Relaxed structures from a DFT study of As on Si's site next to F on O's site in SiO2 (P3221)

They can include metastable forms, forms that only their symmetry keeps from distorting, and reference structures, such as a clean host or a free molecule. Many lattices were held, and may come from another functional. Learned potentials proposed many of the starting structures, and made any amorphous part.

A supercell with the defect (1 As, 1 F, 95 O and 47 Si atoms, charge +1, net moment 1 μB), relaxed in HSE06:
144
Lattice="-12.2981 4.2602 0 -2.4596 -12.7805 0 7.3788 4.2602 10.8321" pbc="T T T"
Si -6.06 -10.522 0.011
Si -8.535 -6.262 0.022
Si -6.06 -2.05 0.031
Si -1.176 -2.004 0.011
Si -8.477 2.286 0.059
O -4.594 -10.283 0.627
O -12 -6.086 0.554
O -2.148 -6.024 0.628
O -9.51 -1.714 0.597
O -11.983 2.475 0.586
O -7.079 -6.025 0.662
O -4.614 -1.794 0.679
O -7.026 2.488 0.683
O -2.154 -11.053 1.16
O -4.611 -6.754 1.165
O -9.547 -6.748 1.183
O -7.086 -2.555 1.166
O -2.144 -2.474 1.208
O -11.971 -2.442 1.151
O -9.533 1.774 1.154
O -4.576 1.762 1.2
Si -3.608 -10.783 1.801
Si -11.028 -6.517 1.769
Si -6.065 -6.518 1.815
Si -1.136 -6.507 1.789
Si -8.544 -2.254 1.782
Si -11.003 2.01 1.785
Si -3.606 -2.256 1.85
Si -6.024 1.994 1.856
O -11.535 -7.886 2.447
O -1.605 -7.922 2.399
O -9.133 -3.614 2.404
O -11.522 0.626 2.416
O -6.574 -7.895 2.475
O -4.106 -3.639 2.503
O -6.56 0.615 2.483
O -1.689 0.636 2.462
O -3.514 -9.649 2.945
O -11.04 -5.349 2.88
O -8.455 -1.136 2.938
O 1.347 -1.122 2.931
O -5.998 -5.396 2.973
O -1.091 -5.397 2.963
O -3.556 -1.123 2.994
O -5.987 3.128 2.997
Si -10.103 -4.22 3.539
Si -7.514 -8.505 3.634
Si -2.55 -8.52 3.558
Si -5.082 -4.251 3.63
Si -0.159 -4.238 3.587
Si -7.531 -0.005 3.614
Si -2.614 0.018 3.629
Si -10.014 4.267 3.601
O -3.454 -7.323 4.152
O -11.019 -3.067 4.186
O -1.096 -3.092 4.218
O -8.487 1.135 4.228
O -8.454 -7.357 4.264
O -6.027 -3.117 4.263
O 1.349 1.139 4.261
O -3.548 1.153 4.284
O -9.212 -4.869 4.713
O -1.658 -9.123 4.757
O -4.172 -4.879 4.817
O 0.774 -4.832 4.762
O -6.628 -0.624 4.796
O -1.672 -0.598 4.785
O -9.083 3.629 4.753
O -4.139 3.653 4.803
Si -3.618 -6.278 5.348
Si -8.627 -6.206 5.365
Si 1.267 -6.236 5.374
Si -6.105 -2.006 5.432
Si -1.158 -1.994 5.399
Si -8.563 2.248 5.394
Si -3.638 2.268 5.442
Si 1.305 2.271 5.408
F -7.207 -5.815 5.946
O -9.569 -1.798 6.017
O -7.103 2.485 6.035
O 2.763 2.495 6.047
O -4.65 -1.768 6.077
O 0.291 -1.771 6.056
O -2.193 2.525 6.112
O -2.285 -6.049 6.197
O -4.778 -6.974 6.31
O 0.249 -6.728 6.527
O -2.172 -2.512 6.543
O -7.112 -2.513 6.586
O 2.745 -2.517 6.562
O -4.647 1.772 6.602
O 0.297 1.815 6.585
O -7.073 6.058 6.586
Si -8.58 -2.274 7.2
Si 1.297 -2.265 7.217
Si -3.609 -2.243 7.206
Si -6.127 1.962 7.203
Si -1.153 2.028 7.236
Si 3.755 2.006 7.223
Si -1.157 -6.513 7.258
O -6.638 0.577 7.834
O -4.319 4.824 7.787
O -1.607 -7.912 7.922
O 3.204 -7.912 7.853
O -4.108 -3.625 7.884
O 0.778 -3.637 7.88
O 3.256 0.614 7.855
O -1.632 0.656 7.912
As -2.879 5.735 7.906
O -5.871 -5.489 8.402
O -1.081 -5.398 8.412
O 3.761 -5.406 8.354
O -3.516 -1.12 8.357
O 1.377 -1.138 8.368
O -6.109 3.065 8.397
O 3.797 3.117 8.392
O -1.099 3.2 8.371
Si 2.286 -8.528 9.026
Si -7.572 -0.034 9.002
Si -2.589 0.004 9.036
Si 2.323 -0.011 9.015
Si -0.141 -4.253 9.051
Si -4.995 -4.242 9.062
Si -5.201 4.193 9.059
Si -0.079 4.24 9.067
O 1.36 -7.389 9.688
O -6.049 -3.207 9.665
O -1.09 -3.125 9.697
O 3.83 -3.144 9.679
O -3.54 1.14 9.671
O 1.394 1.133 9.669
O -6.074 5.36 9.707
O -1.026 5.429 9.687
O -6.624 -0.688 10.133
O -4.124 3.644 10.122
O -4.053 -4.865 10.206
O 0.789 -4.882 10.207
O -1.674 -0.623 10.203
O 3.257 -0.635 10.172
O 0.787 3.607 10.247
O 5.696 3.622 10.17
Si -6.103 -2.047 10.803
Si 3.768 -2.014 10.827
Si -3.592 2.275 10.812
